Relaxed surfaces of Ca5Al2Sb6 (Pbam)

Miller indices refer to the conventional cell with roughly a = 12.0 Å, b = 14.0 Å, c = 4.5 Å. A slab's termination, or an adsorbate's site, needn't be the most stable one. Unless it was free, the lattice is the bulk crystal's, which may come from another functional.

A (110) slab (8 Al, 20 Ca and 24 Sb atoms), relaxed in r2SCAN+rVV10:
52
Lattice="4.4565 0 0 0 18.4723 0 0 0 32.5001" pbc="T T F"
Sb 2.228 12.196 7.865
Al 2.228 0.529 8.026
Sb 2.228 3.111 8.115
Sb 0 17.603 8.396
Ca 0 9.95 8.537
Ca 0 5.438 8.65
Ca 0 14.33 8.863
Sb 2.228 7.67 9.212
Ca 0 1.974 10.237
Al 2.228 12.165 10.545
Sb 2.228 14.828 11.194
Ca 0 7.851 11.566
Sb 0 10.994 11.601
Ca 0 17.064 11.597
Sb 0 4.676 11.862
Sb 2.228 0.782 12.291
Al 2.228 3.409 12.745
Ca 0 13.713 13.11
Sb 2.228 8.046 13.943
Ca 0 1.258 14.526
Ca 0 5.95 14.775
Ca 0 10.217 14.768
Sb 0 16.435 14.774
Sb 2.228 12.639 15.138
Sb 2.228 3.758 15.546
Al 2.228 15.351 15.889
Al 2.228 8.162 16.611
Sb 2.228 1.282 16.955
Sb 2.228 10.874 17.362
Sb 0 7.078 17.726
Ca 0 13.296 17.732
Ca 0 17.563 17.725
Ca 0 3.783 17.974
Sb 2.228 15.467 18.558
Ca 0 9.8 19.39
Al 2.228 1.632 19.755
Sb 2.228 4.259 20.209
Sb 0 0.365 20.638
Ca 0 6.449 20.903
Sb 0 12.52 20.899
Ca 0 15.662 20.934
Sb 2.228 8.685 21.306
Al 2.228 11.348 21.955
Ca 0 3.067 22.263
Sb 2.228 15.843 23.289
Ca 0 9.183 23.637
Ca 0 18.075 23.85
Ca 0 13.563 23.964
Sb 0 5.91 24.104
Sb 2.228 1.93 24.385
Al 2.228 4.511 24.474
Sb 2.228 11.317 24.635

A (041) slab (16 Al, 40 Ca and 48 Sb atoms), relaxed in r2SCAN+rVV10:
104
Lattice="12.0325 0 0 0 22.6763 0 0 0 25.1915" pbc="T T F"
Sb 7.887 9.396 7.561
Sb 10.161 20.734 7.561
Al 10.054 0.621 8.009
Al 7.995 11.959 8.009
Sb 4.066 6.814 8.07
Sb 11.792 6.814 8.071
Sb 1.951 18.152 8.07
Sb 6.257 18.153 8.071
Ca 4.828 9.832 8.323
Ca 1.188 21.17 8.323
Ca 10.983 9.871 8.365
Ca 7.065 21.209 8.365
Ca 10.047 4.194 8.544
Ca 8.002 15.532 8.544
Sb 7.881 1.836 8.634
Ca 5.876 4.279 8.588
Sb 10.167 13.174 8.634
Ca 0.14 15.617 8.588
Sb 0.349 1.85 8.668
Sb 5.668 13.188 8.668
Ca 1.895 4.742 9.032
Ca 4.121 16.081 9.032
Sb 1.948 10.572 9.158
Sb 4.068 21.91 9.158
Al 1.9 7.929 9.353
Al 4.116 19.267 9.353
Al 8.054 8.692 10.186
Al 9.995 20.03 10.186
Sb 7.943 5.966 10.27
Sb 10.105 17.304 10.27
Sb 4.114 3.4 10.983
Sb 1.903 14.738 10.983
Ca 5.965 0.779 11.145
Sb 11.769 3.381 11.063
Ca 4.856 6.54 11.121
Ca 10.96 6.621 11.14
Ca 0.051 12.117 11.145
Sb 6.279 14.719 11.063
Ca 1.16 17.878 11.121
Ca 7.088 17.959 11.14
Ca 2.189 0.833 11.263
Ca 9.887 0.753 11.256
Ca 8.162 12.091 11.256
Ca 3.828 12.171 11.263
Sb 5.753 9.6 11.443
Sb 0.264 20.938 11.443
Sb 10.15 9.648 11.528
Sb 7.899 20.986 11.528
Sb 1.907 7.08 12.033
Sb 4.109 18.419 12.033
Al 2.03 4.411 12.358
Al 3.986 15.749 12.358
Al 8.047 5.08 12.833
Al 10.002 16.418 12.833
Sb 7.923 2.411 13.159
Sb 10.126 13.749 13.159
Sb 1.883 11.182 13.664
Sb 6.28 11.229 13.749
Sb 4.133 22.52 13.664
Sb 11.769 22.568 13.749
Ca 3.871 8.738 13.936
Ca 8.205 8.658 13.929
Ca 9.844 19.997 13.929
Ca 2.145 20.076 13.936
Ca 11.981 8.712 14.046
Ca 6.067 20.05 14.046
Ca 4.944 2.87 14.052
Ca 10.873 2.951 14.071
Sb 5.753 6.11 14.129
Ca 1.072 14.208 14.052
Ca 7.176 14.29 14.071
Sb 0.263 17.448 14.129
Sb 10.13 6.091 14.208
Sb 7.919 17.429 14.208
Sb 1.927 3.525 14.921
Sb 4.089 14.864 14.921
Al 2.038 0.799 15.006
Al 3.978 12.137 15.006
Al 7.916 1.562 15.839
Al 10.132 12.9 15.839
Sb 10.084 10.257 16.034
Sb 7.965 21.595 16.034
Ca 7.911 4.749 16.159
Ca 10.138 16.087 16.159
Sb 6.365 7.641 16.524
Sb 11.684 18.979 16.524
Ca 11.892 5.212 16.604
Ca 4.031 5.297 16.648
Sb 1.865 7.656 16.557
Ca 1.986 16.635 16.648
Ca 6.156 16.55 16.604
Sb 4.151 18.994 16.557
Ca 1.049 10.959 16.826
Ca 4.967 22.297 16.826
Ca 7.204 10.997 16.868
Ca 10.845 22.335 16.868
Sb 5.776 2.677 17.12
Sb 10.082 2.677 17.121
Sb 0.241 14.015 17.12
Sb 7.967 14.016 17.121
Al 4.038 8.87 17.182
Al 1.979 20.208 17.182
Sb 1.871 0.095 17.63
Sb 4.145 11.434 17.63

A (010) slab (8 Al, 20 Ca and 24 Sb atoms), relaxed in r2SCAN+rVV10:
52
Lattice="8.9131 0 0 0 12.0325 0 0 0 29.0358" pbc="T T F"
Ca 0 5.946 7.825
Ca 0 1.922 8.208
Ca 4.457 2.005 8.224
Sb 2.201 4.118 8.831
Sb 6.712 4.118 8.831
Sb 2.24 11.897 8.806
Sb 6.673 11.897 8.806
Sb 4.457 7.973 9.923
Sb 0 7.956 10.077
Al 2.195 1.92 10.559
Al 6.718 1.92 10.559
Ca 4.457 5.004 10.846
Ca 0 10.992 10.899
Ca 4.457 10.981 10.89
Ca 0 4.881 11.085
Al 2.29 8.118 11.516
Al 6.623 8.118 11.516
Sb 4.457 2.07 12.055
Sb 0 1.976 12.152
Sb 2.256 5.773 13.126
Sb 6.657 5.773 13.126
Sb 2.226 10.205 13.176
Sb 6.687 10.205 13.176
Ca 0 8.11 14.235
Ca 4.457 8.12 14.207
Ca 4.457 0.037 14.474
Ca 0 11.996 14.562
Ca 0 3.912 14.829
Ca 4.457 3.923 14.801
Sb 2.231 1.828 15.86
Sb 6.682 1.828 15.86
Sb 2.201 6.259 15.91
Sb 6.712 6.259 15.91
Sb 4.457 10.056 16.884
Sb 0 9.962 16.981
Al 2.166 3.915 17.52
Al 6.747 3.915 17.52
Ca 4.457 7.152 17.951
Ca 4.457 1.041 18.137
Ca 0 1.051 18.146
Ca 0 7.028 18.189
Al 2.261 10.112 18.477
Al 6.652 10.112 18.477
Sb 4.457 4.077 18.959
Sb 0 4.06 19.113
Sb 2.217 0.135 20.23
Sb 6.696 0.135 20.23
Sb 2.255 7.915 20.205
Sb 6.658 7.915 20.205
Ca 0 10.028 20.811
Ca 4.457 10.11 20.828
Ca 4.457 6.087 21.21

A (120) slab (16 Al, 40 Ca and 48 Sb atoms), relaxed in r2SCAN+rVV10:
104
Lattice="8.9131 0 0 0 27.849 0 0 0 27.1314" pbc="T T F"
Sb 4.457 8.484 7.484
Ca 0 0.15 7.737
Sb 0 7.593 8.065
Ca 0 22.087 8.276
Ca 4.457 22.099 8.269
Sb 2.223 13.034 8.429
Sb 6.69 13.034 8.429
Sb 0 25.008 8.516
Sb 4.457 25.034 8.452
Ca 0 15.144 9.012
Ca 4.457 15.137 9.002
Sb 2.942 5.777 9.095
Sb 5.971 5.777 9.095
Al 2.313 8.415 9.128
Al 6.6 8.415 9.128
Sb 2.141 1.127 9.549
Sb 6.772 1.127 9.549
Ca 4.457 11.131 9.748
Ca 0 3.689 9.763
Ca 0 11.107 9.754
Al 2.273 24.194 9.857
Al 6.64 24.194 9.857
Ca 4.457 3.162 10.002
Sb 2.222 21.399 10.192
Sb 6.691 21.399 10.192
Sb 2.223 16.83 10.581
Sb 6.69 16.83 10.581
Ca 4.457 19.026 10.575
Ca 0 19.05 10.716
Ca 4.457 27.167 10.768
Al 2.236 13.943 10.96
Al 6.677 13.943 10.96
Ca 0 27.111 11.079
Ca 0 7.218 11.443
Sb 2.246 9.516 11.52
Sb 6.667 9.516 11.52
Ca 4.457 7.21 11.609
Sb 2.214 4.754 11.883
Sb 6.699 4.754 11.883
Al 2.136 2.022 12.106
Al 6.777 2.022 12.106
Sb 0 13.318 12.316
Sb 2.251 25.256 12.348
Sb 6.662 25.256 12.348
Sb 4.457 13.344 12.362
Ca 4.457 22.694 12.407
Ca 0 22.637 12.5
Ca 0 16.38 12.989
Ca 4.457 16.397 12.956
Sb 4.457 1.214 13.328
Sb 0 1.188 13.533
Ca 0 10.377 13.55
Ca 4.457 10.418 13.581
Sb 4.457 19.607 13.598
Sb 0 19.581 13.803
Ca 4.457 4.415 14.142
Ca 0 4.398 14.176
Ca 4.457 26.007 14.632
Ca 0 25.95 14.725
Sb 0 7.451 14.77
Sb 4.457 7.477 14.816
Sb 2.205 23.388 14.784
Sb 6.708 23.388 14.784
Al 2.321 18.773 15.025
Al 6.592 18.773 15.025
Sb 2.243 16.041 15.249
Sb 6.67 16.041 15.249
Ca 0 13.585 15.522
Sb 2.21 11.279 15.611
Sb 6.703 11.279 15.611
Ca 4.457 13.577 15.689
Ca 4.457 21.533 16.053
Al 2.22 6.852 16.171
Al 6.693 6.852 16.171
Ca 4.457 1.745 16.416
Ca 0 21.477 16.364
Ca 0 1.769 16.556
Sb 2.234 3.965 16.551
Sb 6.679 3.965 16.551
Sb 2.234 27.245 16.939
Sb 6.679 27.245 16.939
Ca 0 17.633 17.13
Al 2.184 24.45 17.274
Al 6.729 24.45 17.274
Ca 0 9.664 17.384
Ca 4.457 9.689 17.378
Ca 4.457 17.106 17.368
Sb 2.315 19.668 17.582
Sb 6.598 19.668 17.582
Al 2.143 12.38 18.003
Al 6.77 12.38 18.003
Sb 1.514 15.018 18.037
Sb 7.399 15.018 18.037
Ca 0 5.658 18.129
Ca 4.457 5.651 18.12
Sb 4.457 23.636 18.616
Sb 2.233 7.761 18.703
Sb 6.68 7.761 18.703
Sb 0 23.61 18.68
Ca 0 26.545 18.862
Ca 4.457 26.557 18.855
Sb 4.457 13.202 19.067
Ca 4.457 20.645 19.394
Sb 0 12.311 19.647

A (120) slab (16 Al, 40 Ca and 48 Sb atoms), relaxed in r2SCAN+rVV10:
104
Lattice="8.9131 0 0 0 27.849 0 0 0 27.1314" pbc="T T F"
Sb 4.457 8.568 7.481
Ca 0 0.114 7.673
Sb 0 7.619 8.042
Ca 0 22.056 8.294
Ca 4.457 22.068 8.282
Sb 4.457 25.006 8.375
Sb 2.223 13.075 8.475
Sb 6.69 13.075 8.475
Sb 0 24.981 8.451
Ca 4.457 15.166 9.046
Sb 2.938 5.789 9.072
Sb 5.975 5.789 9.072
Al 2.313 8.443 9.117
Al 6.6 8.443 9.117
Ca 0 15.174 9.055
Sb 2.142 1.123 9.475
Sb 6.771 1.123 9.475
Ca 0 3.627 9.74
Ca 0 11.161 9.774
Ca 4.457 11.169 9.753
Al 2.279 24.206 9.825
Al 6.634 24.206 9.825
Ca 4.457 3.15 9.931
Sb 2.224 21.406 10.219
Sb 6.689 21.406 10.219
Sb 2.223 16.844 10.647
Sb 6.69 16.844 10.647
Ca 4.457 19.049 10.637
Ca 4.457 27.141 10.7
Ca 0 19.076 10.773
Al 2.236 13.968 11.009
Al 6.677 13.968 11.009
Ca 0 27.082 11.019
Ca 0 7.226 11.416
Sb 2.242 9.526 11.515
Sb 6.671 9.526 11.515
Ca 4.457 7.228 11.578
Sb 2.218 4.754 11.821
Sb 6.695 4.754 11.821
Al 2.143 2.003 12.037
Al 6.77 2.003 12.037
Sb 2.259 25.268 12.299
Sb 6.654 25.268 12.299
Sb 0 13.329 12.358
Sb 4.457 13.352 12.404
Ca 0 22.673 12.53
Ca 4.457 22.719 12.452
Ca 0 16.391 13.039
Ca 4.457 16.404 13.008
Sb 4.457 1.207 13.267
Sb 0 1.191 13.462
Ca 0 10.377 13.553
Ca 4.457 10.418 13.579
Sb 4.457 19.604 13.669
Sb 0 19.588 13.865
Ca 0 4.391 14.124
Ca 4.457 4.404 14.092
Ca 4.457 25.971 14.602
Sb 0 7.443 14.728
Ca 0 25.925 14.679
Sb 4.457 7.466 14.774
Sb 2.198 23.376 14.833
Sb 6.715 23.376 14.833
Al 2.313 18.792 15.095
Al 6.6 18.792 15.095
Sb 2.239 16.041 15.311
Sb 6.675 16.041 15.311
Sb 2.214 11.269 15.616
Sb 6.699 11.269 15.616
Ca 0 13.567 15.553
Ca 4.457 13.569 15.716
Al 2.221 6.827 16.122
Al 6.692 6.827 16.122
Ca 4.457 21.562 16.113
Ca 4.457 1.719 16.358
Ca 0 21.503 16.431
Ca 0 1.746 16.494
Sb 2.234 3.951 16.484
Sb 6.679 3.951 16.484
Sb 2.232 27.238 16.912
Sb 6.681 27.238 16.912
Ca 0 17.645 17.2
Al 2.177 24.438 17.307
Al 6.736 24.438 17.307
Ca 0 9.626 17.378
Ca 4.457 9.634 17.358
Ca 4.457 17.168 17.392
Sb 2.315 19.673 17.657
Sb 6.598 19.673 17.657
Al 2.143 12.353 18.014
Al 6.77 12.353 18.014
Ca 0 5.629 18.085
Ca 4.457 5.621 18.076
Sb 1.519 15.006 18.059
Sb 7.395 15.006 18.059
Sb 2.233 7.72 18.657
Sb 6.68 7.72 18.657
Sb 4.457 23.664 18.68
Sb 0 23.638 18.757
Ca 0 26.576 18.85
Ca 4.457 26.588 18.838
Sb 4.457 13.176 19.089
Ca 4.457 20.681 19.458
Sb 0 12.227 19.651
